Relaxed structures from a DFT study of Si2Cl6 adsorbed on bare Ta(110)

They can include metastable forms and reference structures, such as a clean host or a free molecule. Learned potentials proposed many of the starting structures, and made any amorphous part.

A slab (Cl6Si2Ta64), relaxed in r2SCAN+rVV10 with the first 32 atoms held:
72
Lattice="11.4097 0 0 -3.8032 10.7572 0 0 0 28" pbc="T T F"
Ta 0.951 1.345 5
Ta 3.803 1.345 5
Ta 6.656 1.345 5
Ta 9.508 1.345 5
Ta 0 4.034 5
Ta 2.852 4.034 5
Ta 5.705 4.034 5
Ta 8.557 4.034 5
Ta -0.951 6.723 5
Ta 1.902 6.723 5
Ta 4.754 6.723 5
Ta 7.606 6.723 5
Ta -1.902 9.412 5
Ta 0.951 9.412 5
Ta 3.803 9.412 5
Ta 6.656 9.412 5
Ta 0 0 7.329
Ta 2.852 0 7.329
Ta 5.705 0 7.329
Ta 8.557 0 7.329
Ta -0.951 2.689 7.329
Ta 1.902 2.689 7.329
Ta 4.754 2.689 7.329
Ta 7.606 2.689 7.329
Ta -1.902 5.379 7.329
Ta 0.951 5.379 7.329
Ta 3.803 5.379 7.329
Ta 6.656 5.379 7.329
Ta -2.852 8.068 7.329
Ta 0 8.068 7.329
Ta 2.852 8.068 7.329
Ta 5.705 8.068 7.329
Ta 0.987 1.342 9.617
Ta 6.644 1.347 9.632
Ta 9.533 1.369 9.644
Ta -0.005 4.028 9.617
Ta 2.861 4.028 9.638
Ta 5.711 4.049 9.636
Ta -0.954 6.746 9.584
Ta 4.736 6.723 9.641
Ta -1.915 9.413 9.614
Ta 3.788 9.403 9.624
Ta 3.812 1.345 9.686
Ta 8.54 4.038 9.669
Ta 1.885 6.712 9.653
Ta 7.591 6.716 9.717
Ta 0.934 9.42 9.663
Ta 6.655 9.395 9.659
Ta -1.821 5.475 11.839
Ta 8.541 0.015 11.857
Ta 0.049 0.067 11.886
Ta 7.578 2.646 11.944
Ta 1.918 2.678 11.875
Ta -0.839 2.783 11.923
Ta 4.795 2.779 11.945
Ta 0.919 5.279 11.947
Ta 3.813 5.354 11.861
Ta -0.11 8.043 11.905
Ta -0.983 10.659 11.943
Ta 6.589 5.359 12.019
Ta 2.754 8.029 11.955
Ta -2.85 8.145 11.971
Ta 5.533 8.065 11.984
Ta 1.921 10.741 11.979
Si 9.745 1.109 13.685
Cl 8.352 4.329 13.703
Si 3.751 9.505 13.714
Cl 4.1 1.132 13.754
Cl 1.381 6.921 13.779
Cl 7.054 7.291 13.821
Cl 9.807 1.359 15.726
Cl 3.644 9.375 15.767

A slab (Cl6Si2Ta64), relaxed in r2SCAN+rVV10 with the first 32 atoms held:
72
Lattice="11.4097 0 0 -3.8032 10.7572 0 0 0 28" pbc="T T F"
Ta 0.951 1.345 5
Ta 3.803 1.345 5
Ta 6.656 1.345 5
Ta 9.508 1.345 5
Ta 0 4.034 5
Ta 2.852 4.034 5
Ta 5.705 4.034 5
Ta 8.557 4.034 5
Ta -0.951 6.723 5
Ta 1.902 6.723 5
Ta 4.754 6.723 5
Ta 7.606 6.723 5
Ta -1.902 9.412 5
Ta 0.951 9.412 5
Ta 3.803 9.412 5
Ta 6.656 9.412 5
Ta 0 0 7.329
Ta 2.852 0 7.329
Ta 5.705 0 7.329
Ta 8.557 0 7.329
Ta -0.951 2.689 7.329
Ta 1.902 2.689 7.329
Ta 4.754 2.689 7.329
Ta 7.606 2.689 7.329
Ta -1.902 5.379 7.329
Ta 0.951 5.379 7.329
Ta 3.803 5.379 7.329
Ta 6.656 5.379 7.329
Ta -2.852 8.068 7.329
Ta 0 8.068 7.329
Ta 2.852 8.068 7.329
Ta 5.705 8.068 7.329
Ta 0.961 1.346 9.619
Ta 3.801 1.337 9.62
Ta 9.507 1.332 9.592
Ta 6.667 1.38 9.586
Ta -0.022 4.011 9.639
Ta 8.546 4.035 9.633
Ta 7.597 6.721 9.611
Ta 6.667 9.41 9.614
Ta 2.844 4.037 9.664
Ta 5.684 4.037 9.681
Ta -0.959 6.708 9.696
Ta 1.895 6.747 9.655
Ta 4.747 6.708 9.657
Ta -1.903 9.424 9.672
Ta 0.956 9.408 9.668
Ta 3.823 9.43 9.681
Ta 5.793 0.19 11.832
Ta -3.754 10.748 11.798
Ta 2.941 0.008 11.939
Ta 1.89 2.606 11.918
Ta 10.353 2.582 11.924
Ta 4.641 2.663 11.947
Ta 7.626 2.694 11.883
Ta 0.936 5.261 11.915
Ta 6.663 5.423 11.906
Ta 5.787 8.047 11.88
Ta 8.484 8.053 11.898
Ta 8.645 0.105 11.989
Ta 9.409 5.315 11.998
Ta 3.716 5.442 11.979
Ta -0.03 7.932 12.048
Ta 2.909 8.212 12.02
Si 1.921 6.682 13.704
Si 0.992 9.569 13.656
Cl 0.233 3.68 13.764
Cl 5.33 4.322 13.75
Cl -1.696 7.019 13.845
Cl 4.593 9.143 13.812
Cl 1.949 6.404 15.747
Cl 0.999 9.821 15.706

A slab (Cl6Si2Ta64), relaxed in r2SCAN+rVV10 with the first 32 atoms held:
72
Lattice="11.4097 0 0 -3.8032 10.7572 0 0 0 28" pbc="T T F"
Ta 0.951 1.345 5
Ta 3.803 1.345 5
Ta 6.656 1.345 5
Ta 9.508 1.345 5
Ta 0 4.034 5
Ta 2.852 4.034 5
Ta 5.705 4.034 5
Ta 8.557 4.034 5
Ta -0.951 6.723 5
Ta 1.902 6.723 5
Ta 4.754 6.723 5
Ta 7.606 6.723 5
Ta -1.902 9.412 5
Ta 0.951 9.412 5
Ta 3.803 9.412 5
Ta 6.656 9.412 5
Ta 0 0 7.329
Ta 2.852 0 7.329
Ta 5.705 0 7.329
Ta 8.557 0 7.329
Ta -0.951 2.689 7.329
Ta 1.902 2.689 7.329
Ta 4.754 2.689 7.329
Ta 7.606 2.689 7.329
Ta -1.902 5.379 7.329
Ta 0.951 5.379 7.329
Ta 3.803 5.379 7.329
Ta 6.656 5.379 7.329
Ta -2.852 8.068 7.329
Ta 0 8.068 7.329
Ta 2.852 8.068 7.329
Ta 5.705 8.068 7.329
Ta -0.006 4.048 9.583
Ta 5.727 4.045 9.589
Ta 8.558 4.04 9.616
Ta -0.956 6.715 9.605
Ta 4.757 6.707 9.594
Ta 7.607 6.725 9.627
Ta -1.936 9.403 9.614
Ta 3.801 9.397 9.642
Ta 3.811 1.346 9.666
Ta 6.673 1.342 9.675
Ta 9.514 1.347 9.686
Ta 0.958 1.36 9.669
Ta 2.853 4.029 9.678
Ta 1.909 6.734 9.676
Ta 0.95 9.414 9.672
Ta 6.652 9.404 9.668
Ta -0.942 2.856 11.893
Ta 4.83 2.851 11.852
Ta 0.856 5.32 11.892
Ta 3.869 5.444 11.915
Ta 6.654 5.361 11.888
Ta 9.45 5.397 11.896
Ta -0.105 7.943 11.88
Ta 5.7 7.942 11.9
Ta 8.553 8.059 11.906
Ta -1.02 10.591 11.903
Ta 4.801 10.633 11.945
Ta 0.025 0.034 11.987
Ta 5.818 0.14 12.045
Ta 1.981 2.605 11.994
Ta 7.692 2.746 11.963
Ta 2.8 8.168 11.992
Si 3.852 1.355 13.635
Cl 2.315 6.248 13.741
Si 0.753 9.5 13.695
Cl 7.508 1.112 13.847
Cl 0.231 1.79 13.826
Cl 6.377 9.491 13.776
Cl 3.769 1.684 15.678
Cl 0.803 9.053 15.711

A slab (Cl6Si2Ta64), relaxed in r2SCAN+rVV10 with the first 32 atoms held:
72
Lattice="11.4097 0 0 -3.8032 10.7572 0 0 0 28" pbc="T T F"
Ta 0.951 1.345 5
Ta 3.803 1.345 5
Ta 6.656 1.345 5
Ta 9.508 1.345 5
Ta 0 4.034 5
Ta 2.852 4.034 5
Ta 5.705 4.034 5
Ta 8.557 4.034 5
Ta -0.951 6.723 5
Ta 1.902 6.723 5
Ta 4.754 6.723 5
Ta 7.606 6.723 5
Ta -1.902 9.412 5
Ta 0.951 9.412 5
Ta 3.803 9.412 5
Ta 6.656 9.412 5
Ta 0 0 7.329
Ta 2.852 0 7.329
Ta 5.705 0 7.329
Ta 8.557 0 7.329
Ta -0.951 2.689 7.329
Ta 1.902 2.689 7.329
Ta 4.754 2.689 7.329
Ta 7.606 2.689 7.329
Ta -1.902 5.379 7.329
Ta 0.951 5.379 7.329
Ta 3.803 5.379 7.329
Ta 6.656 5.379 7.329
Ta -2.852 8.068 7.329
Ta 0 8.068 7.329
Ta 2.852 8.068 7.329
Ta 5.705 8.068 7.329
Ta 9.499 1.343 9.608
Ta 0.944 1.361 9.625
Ta 6.671 1.362 9.602
Ta 2.858 4.02 9.643
Ta 5.71 4.031 9.62
Ta 8.553 4.025 9.596
Ta -0.972 6.691 9.624
Ta 4.765 6.705 9.606
Ta 7.603 6.726 9.644
Ta 0.977 9.443 9.618
Ta 6.648 9.408 9.628
Ta 3.796 1.337 9.703
Ta 0.003 4.041 9.688
Ta 1.909 6.716 9.698
Ta -1.909 9.426 9.695
Ta 3.812 9.404 9.699
Ta 5.805 0.121 11.842
Ta 11.342 0.051 11.844
Ta -0.005 8.064 11.764
Ta 1.882 2.684 11.945
Ta 7.611 2.705 11.882
Ta 3.914 5.335 11.872
Ta 9.394 5.279 11.884
Ta 6.651 5.357 11.892
Ta 5.741 7.982 11.86
Ta 8.606 0.058 11.97
Ta 10.397 2.629 11.952
Ta 4.774 2.733 11.96
Ta 8.533 8.024 12.011
Ta 2.854 0.01 12.094
Ta 0.908 5.388 12.072
Ta 2.849 8.067 12.09
Si -1.017 6.778 13.636
Si 0.967 9.401 13.557
Cl 0.386 3.501 13.835
Cl 4.623 9.097 13.82
Cl -2.692 9.861 13.83
Cl 3.35 1.924 13.864
Cl 2.618 6.154 13.852
Cl -0.989 6.769 15.708

A slab (Cl6Si2Ta64), relaxed in r2SCAN+rVV10 with the first 32 atoms held:
72
Lattice="11.4097 0 0 -3.8032 10.7572 0 0 0 28" pbc="T T F"
Ta 0.951 1.345 5
Ta 3.803 1.345 5
Ta 6.656 1.345 5
Ta 9.508 1.345 5
Ta 0 4.034 5
Ta 2.852 4.034 5
Ta 5.705 4.034 5
Ta 8.557 4.034 5
Ta -0.951 6.723 5
Ta 1.902 6.723 5
Ta 4.754 6.723 5
Ta 7.606 6.723 5
Ta -1.902 9.412 5
Ta 0.951 9.412 5
Ta 3.803 9.412 5
Ta 6.656 9.412 5
Ta 0 0 7.329
Ta 2.852 0 7.329
Ta 5.705 0 7.329
Ta 8.557 0 7.329
Ta -0.951 2.689 7.329
Ta 1.902 2.689 7.329
Ta 4.754 2.689 7.329
Ta 7.606 2.689 7.329
Ta -1.902 5.379 7.329
Ta 0.951 5.379 7.329
Ta 3.803 5.379 7.329
Ta 6.656 5.379 7.329
Ta -2.852 8.068 7.329
Ta 0 8.068 7.329
Ta 2.852 8.068 7.329
Ta 5.705 8.068 7.329
Ta 0.952 1.344 9.638
Ta 3.802 1.344 9.645
Ta 9.513 1.345 9.646
Ta 0.001 4.03 9.646
Ta -0.951 6.724 9.65
Ta 1.905 6.715 9.648
Ta -1.902 9.414 9.646
Ta 3.813 9.412 9.648
Ta 6.655 1.345 9.65
Ta 2.856 4.038 9.655
Ta 5.701 4.036 9.653
Ta 8.552 4.037 9.653
Ta 4.754 6.724 9.673
Ta 7.604 6.726 9.653
Ta 0.955 9.409 9.654
Ta 6.653 9.408 9.655
Ta 2.834 8.081 11.846
Ta 2.85 0.002 11.891
Ta 5.692 0.014 11.892
Ta 8.564 0.011 11.878
Ta -0.944 2.685 11.892
Ta 1.907 2.693 11.87
Ta 4.758 2.671 11.88
Ta 7.616 2.677 11.89
Ta -1.887 5.373 11.89
Ta 0.943 5.369 11.878
Ta 6.685 5.358 11.868
Ta -2.834 8.07 11.88
Ta -0.017 8.075 11.891
Ta 7.605 10.751 11.87
Ta 3.803 5.391 11.978
Ta 5.694 8.064 11.978
Cl 3.915 5.246 14.81
Cl 5.859 8.027 14.808
Cl 0.878 7.394 15.664
Cl 2.787 10.137 15.656
Si 4.45 6.942 15.882
Si 2.56 8.262 16.4
Cl 5.358 6.308 17.582
Cl 2.432 8.356 18.427

A slab (Cl6Si2Ta64), relaxed in r2SCAN+rVV10 with the first 32 atoms held:
72
Lattice="11.4097 0 0 -3.8032 10.7572 0 0 0 28" pbc="T T F"
Ta 0.951 1.345 5
Ta 3.803 1.345 5
Ta 6.656 1.345 5
Ta 9.508 1.345 5
Ta 0 4.034 5
Ta 2.852 4.034 5
Ta 5.705 4.034 5
Ta 8.557 4.034 5
Ta -0.951 6.723 5
Ta 1.902 6.723 5
Ta 4.754 6.723 5
Ta 7.606 6.723 5
Ta -1.902 9.412 5
Ta 0.951 9.412 5
Ta 3.803 9.412 5
Ta 6.656 9.412 5
Ta 0 0 7.329
Ta 2.852 0 7.329
Ta 5.705 0 7.329
Ta 8.557 0 7.329
Ta -0.951 2.689 7.329
Ta 1.902 2.689 7.329
Ta 4.754 2.689 7.329
Ta 7.606 2.689 7.329
Ta -1.902 5.379 7.329
Ta 0.951 5.379 7.329
Ta 3.803 5.379 7.329
Ta 6.656 5.379 7.329
Ta -2.852 8.068 7.329
Ta 0 8.068 7.329
Ta 2.852 8.068 7.329
Ta 5.705 8.068 7.329
Ta 9.512 1.347 9.642
Ta -0.001 4.03 9.642
Ta 2.855 4.033 9.644
Ta 5.71 4.034 9.638
Ta 8.556 4.035 9.633
Ta 4.751 6.726 9.649
Ta 7.608 6.719 9.638
Ta 6.657 9.411 9.644
Ta 0.957 1.34 9.656
Ta 3.807 1.336 9.664
Ta 6.653 1.344 9.651
Ta -0.951 6.726 9.651
Ta 1.894 6.728 9.653
Ta -1.892 9.412 9.664
Ta 0.944 9.417 9.681
Ta 3.796 9.418 9.653
Ta 8.577 0.007 11.876
Ta 11.377 0.005 11.884
Ta 1.887 2.718 11.884
Ta 4.759 2.698 11.863
Ta 7.612 2.69 11.872
Ta 10.45 2.696 11.893
Ta -1.899 5.373 11.872
Ta 0.952 5.357 11.876
Ta 3.816 5.37 11.89
Ta 6.664 5.373 11.881
Ta 2.89 8.043 11.868
Ta 5.718 8.059 11.89
Ta 8.552 8.061 11.863
Ta 2.812 0.029 11.973
Ta 5.712 0.012 11.967
Ta -0.008 8.056 11.97
Cl 2.571 0.186 14.842
Cl 0.148 7.916 14.796
Cl 2.082 10.678 14.806
Si 0.351 9.831 15.533
Si 0.379 9.796 17.857
Cl 4.19 0.949 18.541
Cl -1.274 8.817 18.511
Cl 2.058 8.823 18.454

A slab (Cl6Si2Ta64), relaxed in r2SCAN+rVV10 with the first 32 atoms held:
72
Lattice="11.4097 0 0 -3.8032 10.7572 0 0 0 28" pbc="T T F"
Ta 0.951 1.345 5
Ta 3.803 1.345 5
Ta 6.656 1.345 5
Ta 9.508 1.345 5
Ta 0 4.034 5
Ta 2.852 4.034 5
Ta 5.705 4.034 5
Ta 8.557 4.034 5
Ta -0.951 6.723 5
Ta 1.902 6.723 5
Ta 4.754 6.723 5
Ta 7.606 6.723 5
Ta -1.902 9.412 5
Ta 0.951 9.412 5
Ta 3.803 9.412 5
Ta 6.656 9.412 5
Ta 0 0 7.329
Ta 2.852 0 7.329
Ta 5.705 0 7.329
Ta 8.557 0 7.329
Ta -0.951 2.689 7.329
Ta 1.902 2.689 7.329
Ta 4.754 2.689 7.329
Ta 7.606 2.689 7.329
Ta -1.902 5.379 7.329
Ta 0.951 5.379 7.329
Ta 3.803 5.379 7.329
Ta 6.656 5.379 7.329
Ta -2.852 8.068 7.329
Ta 0 8.068 7.329
Ta 2.852 8.068 7.329
Ta 5.705 8.068 7.329
Ta 3.806 1.342 9.646
Ta 2.852 4.033 9.648
Ta 1.901 6.725 9.645
Ta -1.898 9.412 9.646
Ta 0.951 9.413 9.638
Ta 3.801 9.412 9.645
Ta 6.657 9.413 9.648
Ta 0.948 1.347 9.652
Ta 6.658 1.348 9.653
Ta 9.505 1.346 9.653
Ta -0.002 4.037 9.653
Ta 5.709 4.03 9.653
Ta 8.555 4.035 9.674
Ta -0.954 6.72 9.653
Ta 4.758 6.721 9.652
Ta 7.612 6.721 9.653
Ta 5.707 0.003 11.872
Ta -0.917 2.665 11.864
Ta 1.915 2.682 11.892
Ta 4.747 2.685 11.88
Ta 0.97 5.381 11.881
Ta 3.783 5.383 11.885
Ta 6.628 5.398 11.874
Ta -2.85 8.076 11.88
Ta -0.002 8.065 11.872
Ta 2.848 8.071 11.89
Ta 5.694 8.086 11.885
Ta -3.792 10.747 11.892
Ta 4.758 10.739 11.881
Ta -0.943 10.752 11.889
Ta 7.604 2.696 11.956
Ta 9.501 5.379 11.957
Cl 7.72 2.552 14.834
Cl -1.726 5.323 14.827
Cl 5.719 6.045 15.53
Si 8.566 4.036 16.008
Si 6.858 5.254 17.016
Cl 9.796 3.169 17.364
Cl 7.679 6.726 18.149
Cl 5.753 4.006 18.177

A slab (Cl6Si2Ta64), relaxed in r2SCAN+rVV10 with the first 32 atoms held:
72
Lattice="11.4097 0 0 -3.8032 10.7572 0 0 0 28" pbc="T T F"
Ta 0.951 1.345 5
Ta 3.803 1.345 5
Ta 6.656 1.345 5
Ta 9.508 1.345 5
Ta 0 4.034 5
Ta 2.852 4.034 5
Ta 5.705 4.034 5
Ta 8.557 4.034 5
Ta -0.951 6.723 5
Ta 1.902 6.723 5
Ta 4.754 6.723 5
Ta 7.606 6.723 5
Ta -1.902 9.412 5
Ta 0.951 9.412 5
Ta 3.803 9.412 5
Ta 6.656 9.412 5
Ta 0 0 7.329
Ta 2.852 0 7.329
Ta 5.705 0 7.329
Ta 8.557 0 7.329
Ta -0.951 2.689 7.329
Ta 1.902 2.689 7.329
Ta 4.754 2.689 7.329
Ta 7.606 2.689 7.329
Ta -1.902 5.379 7.329
Ta 0.951 5.379 7.329
Ta 3.803 5.379 7.329
Ta 6.656 5.379 7.329
Ta -2.852 8.068 7.329
Ta 0 8.068 7.329
Ta 2.852 8.068 7.329
Ta 5.705 8.068 7.329
Ta 9.494 1.349 9.632
Ta 3.792 1.357 9.641
Ta 0 4.035 9.64
Ta 2.855 4.036 9.593
Ta 5.71 4.03 9.637
Ta 8.561 4.033 9.597
Ta 1.909 6.705 9.636
Ta 7.624 6.717 9.625
Ta -1.905 9.41 9.634
Ta 3.807 9.421 9.631
Ta 6.654 9.409 9.596
Ta 6.644 1.343 9.697
Ta 0.931 1.35 9.666
Ta -0.938 6.726 9.7
Ta 4.774 6.717 9.671
Ta 0.952 9.411 9.688
Ta 8.543 8.102 11.833
Ta 4.717 2.71 11.889
Ta 10.441 2.68 11.861
Ta 1.944 2.797 11.905
Ta 7.673 2.794 11.943
Ta 3.767 5.274 11.919
Ta 9.455 5.268 11.947
Ta 0.995 5.353 11.904
Ta 6.696 5.378 11.872
Ta 2.901 8.046 11.895
Ta 5.8 8.133 11.932
Ta 4.778 10.714 11.856
Ta 7.504 10.683 11.917
Ta 2.808 0.009 11.955
Ta 0.055 8.09 12.121
Ta 1.85 10.736 12.111
Cl 1.006 1.306 13.686
Cl 5.017 6.529 13.707
Cl 6.322 1.807 13.786
Cl -0.613 6.266 13.794
Si 1.949 8.82 14.044
Si 0.022 9.987 14.075
Cl 2.637 8.3 15.928
Cl -0.575 10.479 15.998

A slab (Cl6Si2Ta64), relaxed in r2SCAN+rVV10 with the first 32 atoms held:
72
Lattice="11.4097 0 0 -3.8032 10.7572 0 0 0 28" pbc="T T F"
Ta 0.951 1.345 5
Ta 3.803 1.345 5
Ta 6.656 1.345 5
Ta 9.508 1.345 5
Ta 0 4.034 5
Ta 2.852 4.034 5
Ta 5.705 4.034 5
Ta 8.557 4.034 5
Ta -0.951 6.723 5
Ta 1.902 6.723 5
Ta 4.754 6.723 5
Ta 7.606 6.723 5
Ta -1.902 9.412 5
Ta 0.951 9.412 5
Ta 3.803 9.412 5
Ta 6.656 9.412 5
Ta 0 0 7.329
Ta 2.852 0 7.329
Ta 5.705 0 7.329
Ta 8.557 0 7.329
Ta -0.951 2.689 7.329
Ta 1.902 2.689 7.329
Ta 4.754 2.689 7.329
Ta 7.606 2.689 7.329
Ta -1.902 5.379 7.329
Ta 0.951 5.379 7.329
Ta 3.803 5.379 7.329
Ta 6.656 5.379 7.329
Ta -2.852 8.068 7.329
Ta 0 8.068 7.329
Ta 2.852 8.068 7.329
Ta 5.705 8.068 7.329
Ta 0.944 1.345 9.629
Ta 3.79 1.342 9.636
Ta 9.501 1.338 9.613
Ta 6.65 1.352 9.622
Ta 4.755 6.723 9.65
Ta 7.607 6.736 9.622
Ta -1.921 9.417 9.647
Ta 3.818 9.439 9.605
Ta 6.659 9.409 9.616
Ta -0.024 4.022 9.667
Ta 2.845 4.042 9.658
Ta 5.696 4.035 9.691
Ta 8.539 4.042 9.654
Ta -0.951 6.736 9.659
Ta 1.895 6.739 9.664
Ta 0.942 9.41 9.691
Ta 7.591 2.647 11.844
Ta 1.907 2.651 11.838
Ta 2.97 8.187 11.849
Ta 2.765 0.038 11.904
Ta 8.576 0.029 11.89
Ta 11.381 0.011 11.872
Ta 5.714 0.061 11.949
Ta 10.373 2.604 11.949
Ta 4.702 2.661 11.931
Ta 9.437 5.441 11.906
Ta 6.697 5.457 11.936
Ta 5.736 8.075 11.863
Ta 8.505 8.079 11.88
Ta 0.886 5.317 11.963
Ta 3.734 5.428 11.993
Ta 0.047 8.006 12.011
Si 2.03 6.745 13.666
Cl -0.559 4.246 13.783
Cl 5.349 4.295 13.751
Cl 0.391 9.923 13.785
Si 1.891 6.856 15.972
Cl -0.08 6.908 16.546
Cl 2.798 8.533 16.719
Cl 2.762 5.217 16.843

A slab (Cl6Si2Ta64), relaxed in rev-vdW-DF2 with the first 32 atoms held:
72
Lattice="11.4314 0 0 -3.8105 10.7776 0 0 0 28.0532" pbc="T T F"
Ta 0.953 1.348 5.01
Ta 3.81 1.348 5.01
Ta 6.669 1.348 5.01
Ta 9.526 1.348 5.01
Ta 0 4.042 5.01
Ta 2.857 4.042 5.01
Ta 5.716 4.042 5.01
Ta 8.573 4.042 5.01
Ta -0.953 6.736 5.01
Ta 1.906 6.736 5.01
Ta 4.763 6.736 5.01
Ta 7.621 6.736 5.01
Ta -1.906 9.43 5.01
Ta 0.953 9.43 5.01
Ta 3.81 9.43 5.01
Ta 6.669 9.43 5.01
Ta 0 0 7.343
Ta 2.857 0 7.343
Ta 5.716 0 7.343
Ta 8.573 0 7.343
Ta -0.953 2.694 7.343
Ta 1.906 2.694 7.343
Ta 4.763 2.694 7.343
Ta 7.621 2.694 7.343
Ta -1.906 5.389 7.343
Ta 0.953 5.389 7.343
Ta 3.81 5.389 7.343
Ta 6.669 5.389 7.343
Ta -2.857 8.083 7.343
Ta 0 8.083 7.343
Ta 2.857 8.083 7.343
Ta 5.716 8.083 7.343
Ta 0.953 1.347 9.659
Ta 3.81 1.348 9.665
Ta 6.668 1.348 9.668
Ta 9.528 1.347 9.665
Ta 0 4.04 9.665
Ta 2.861 4.046 9.672
Ta 5.712 4.044 9.672
Ta 8.569 4.045 9.67
Ta -0.953 6.737 9.668
Ta 1.908 6.73 9.667
Ta 4.764 6.736 9.684
Ta 7.618 6.739 9.672
Ta -1.906 9.431 9.665
Ta 0.955 9.429 9.67
Ta 3.817 9.43 9.668
Ta 6.666 9.426 9.672
Ta 2.856 0.002 11.907
Ta 5.707 0.01 11.907
Ta 8.576 0.012 11.897
Ta -0.949 2.692 11.907
Ta 1.91 2.698 11.89
Ta 4.766 2.681 11.901
Ta 7.627 2.686 11.908
Ta -1.895 5.386 11.908
Ta 0.942 5.382 11.897
Ta 6.692 5.372 11.89
Ta -2.843 8.085 11.901
Ta -0.012 8.088 11.907
Ta 2.839 8.097 11.871
Ta 7.62 10.773 11.89
Ta 3.814 5.402 11.962
Ta 5.704 8.076 11.964
Cl 3.867 5.289 14.897
Cl 5.843 8.067 14.888
Cl 0.838 7.482 15.707
Cl 2.787 10.217 15.71
Si 4.422 6.989 15.977
Si 2.531 8.337 16.475
Cl 5.323 6.356 17.7
Cl 2.366 8.453 18.512

A slab (Cl6Si2Ta64), relaxed in vdW-DF2 with the first 32 atoms held:
72
Lattice="11.7143 0 0 -3.9048 11.0444 0 0 0 28.7476" pbc="T T F"
Ta 0.976 1.381 5.134
Ta 3.905 1.381 5.134
Ta 6.834 1.381 5.134
Ta 9.762 1.381 5.134
Ta 0 4.142 5.134
Ta 2.928 4.142 5.134
Ta 5.857 4.142 5.134
Ta 8.786 4.142 5.134
Ta -0.976 6.902 5.134
Ta 1.953 6.902 5.134
Ta 4.881 6.902 5.134
Ta 7.809 6.902 5.134
Ta -1.953 9.663 5.134
Ta 0.976 9.663 5.134
Ta 3.905 9.663 5.134
Ta 6.834 9.663 5.134
Ta 0 0 7.525
Ta 2.928 0 7.525
Ta 5.857 0 7.525
Ta 8.786 0 7.525
Ta -0.976 2.761 7.525
Ta 1.953 2.761 7.525
Ta 4.881 2.761 7.525
Ta 7.809 2.761 7.525
Ta -1.953 5.523 7.525
Ta 0.976 5.523 7.525
Ta 3.905 5.523 7.525
Ta 6.834 5.523 7.525
Ta -2.928 8.283 7.525
Ta 0 8.283 7.525
Ta 2.928 8.283 7.525
Ta 5.857 8.283 7.525
Ta 0.977 1.38 9.907
Ta 3.904 1.381 9.908
Ta 6.832 1.381 9.908
Ta 9.762 1.382 9.907
Ta -0.001 4.141 9.906
Ta 2.929 4.141 9.907
Ta 5.857 4.142 9.907
Ta 8.785 4.142 9.906
Ta -0.977 6.904 9.907
Ta 1.95 6.901 9.904
Ta 4.882 6.902 9.908
Ta 7.81 6.903 9.907
Ta -1.953 9.664 9.908
Ta 0.975 9.665 9.909
Ta 3.906 9.666 9.904
Ta 6.834 9.664 9.907
Ta 2.924 0.003 12.192
Ta 5.855 0 12.194
Ta 8.788 0.004 12.19
Ta 11.713 -0.001 12.195
Ta -0.977 2.761 12.195
Ta 1.953 2.763 12.195
Ta 4.88 2.764 12.194
Ta 7.808 2.761 12.193
Ta -1.953 5.523 12.193
Ta 0.973 5.518 12.19
Ta 3.907 5.521 12.194
Ta 6.834 5.522 12.195
Ta -0.001 8.285 12.194
Ta 2.929 8.283 12.171
Ta 5.86 8.282 12.194
Ta 8.783 8.283 12.195
Cl 2.07 10.978 16.105
Cl 0.131 8.206 16.156
Cl 3.27 6.031 16.251
Cl 5.206 8.799 16.251
Si 1.668 9.213 17.124
Si 3.63 7.84 17.2
Cl 1.06 9.675 19.048
Cl 4.148 7.476 19.17

A slab (Cl6Si2Ta64), relaxed in rev-vdW-DF2 with the first 32 atoms held:
72
Lattice="11.4314 0 0 -3.8105 10.7776 0 0 0 28.0532" pbc="T T F"
Ta 0.953 1.348 5.01
Ta 3.81 1.348 5.01
Ta 6.669 1.348 5.01
Ta 9.526 1.348 5.01
Ta 0 4.042 5.01
Ta 2.857 4.042 5.01
Ta 5.716 4.042 5.01
Ta 8.573 4.042 5.01
Ta -0.953 6.736 5.01
Ta 1.906 6.736 5.01
Ta 4.763 6.736 5.01
Ta 7.621 6.736 5.01
Ta -1.906 9.43 5.01
Ta 0.953 9.43 5.01
Ta 3.81 9.43 5.01
Ta 6.669 9.43 5.01
Ta 0 0 7.343
Ta 2.857 0 7.343
Ta 5.716 0 7.343
Ta 8.573 0 7.343
Ta -0.953 2.694 7.343
Ta 1.906 2.694 7.343
Ta 4.763 2.694 7.343
Ta 7.621 2.694 7.343
Ta -1.906 5.389 7.343
Ta 0.953 5.389 7.343
Ta 3.81 5.389 7.343
Ta 6.669 5.389 7.343
Ta -2.857 8.083 7.343
Ta 0 8.083 7.343
Ta 2.857 8.083 7.343
Ta 5.716 8.083 7.343
Ta 9.516 1.346 9.621
Ta 6.68 1.361 9.625
Ta 5.721 4.041 9.636
Ta 8.57 4.03 9.613
Ta -0.97 6.708 9.648
Ta 4.771 6.719 9.633
Ta 6.662 9.426 9.65
Ta 0.976 9.458 9.645
Ta 3.802 1.338 9.72
Ta 0.946 1.361 9.65
Ta 2.862 4.028 9.666
Ta 0.003 4.05 9.707
Ta 1.911 6.729 9.713
Ta 7.619 6.738 9.661
Ta -1.914 9.443 9.713
Ta 3.816 9.422 9.715
Ta -0.005 8.082 11.8
Ta 5.81 0.111 11.866
Ta 11.359 0.053 11.868
Ta 7.626 2.707 11.902
Ta 3.917 5.339 11.894
Ta 9.411 5.294 11.898
Ta 6.659 5.369 11.902
Ta 5.757 8.002 11.883
Ta 8.615 0.058 11.98
Ta 10.415 2.642 11.964
Ta 1.888 2.689 11.963
Ta 4.786 2.732 11.973
Ta 8.551 8.042 12.029
Ta 2.862 0.005 12.11
Ta 0.905 5.405 12.094
Ta 2.846 8.083 12.104
Si 0.97 9.42 13.621
Si -1.024 6.784 13.676
Cl 4.613 9.118 13.846
Cl 3.364 1.915 13.891
Cl 0.388 3.508 13.864
Cl 2.616 6.172 13.883
Cl -2.688 9.879 13.861
Cl -1.02 6.756 15.764
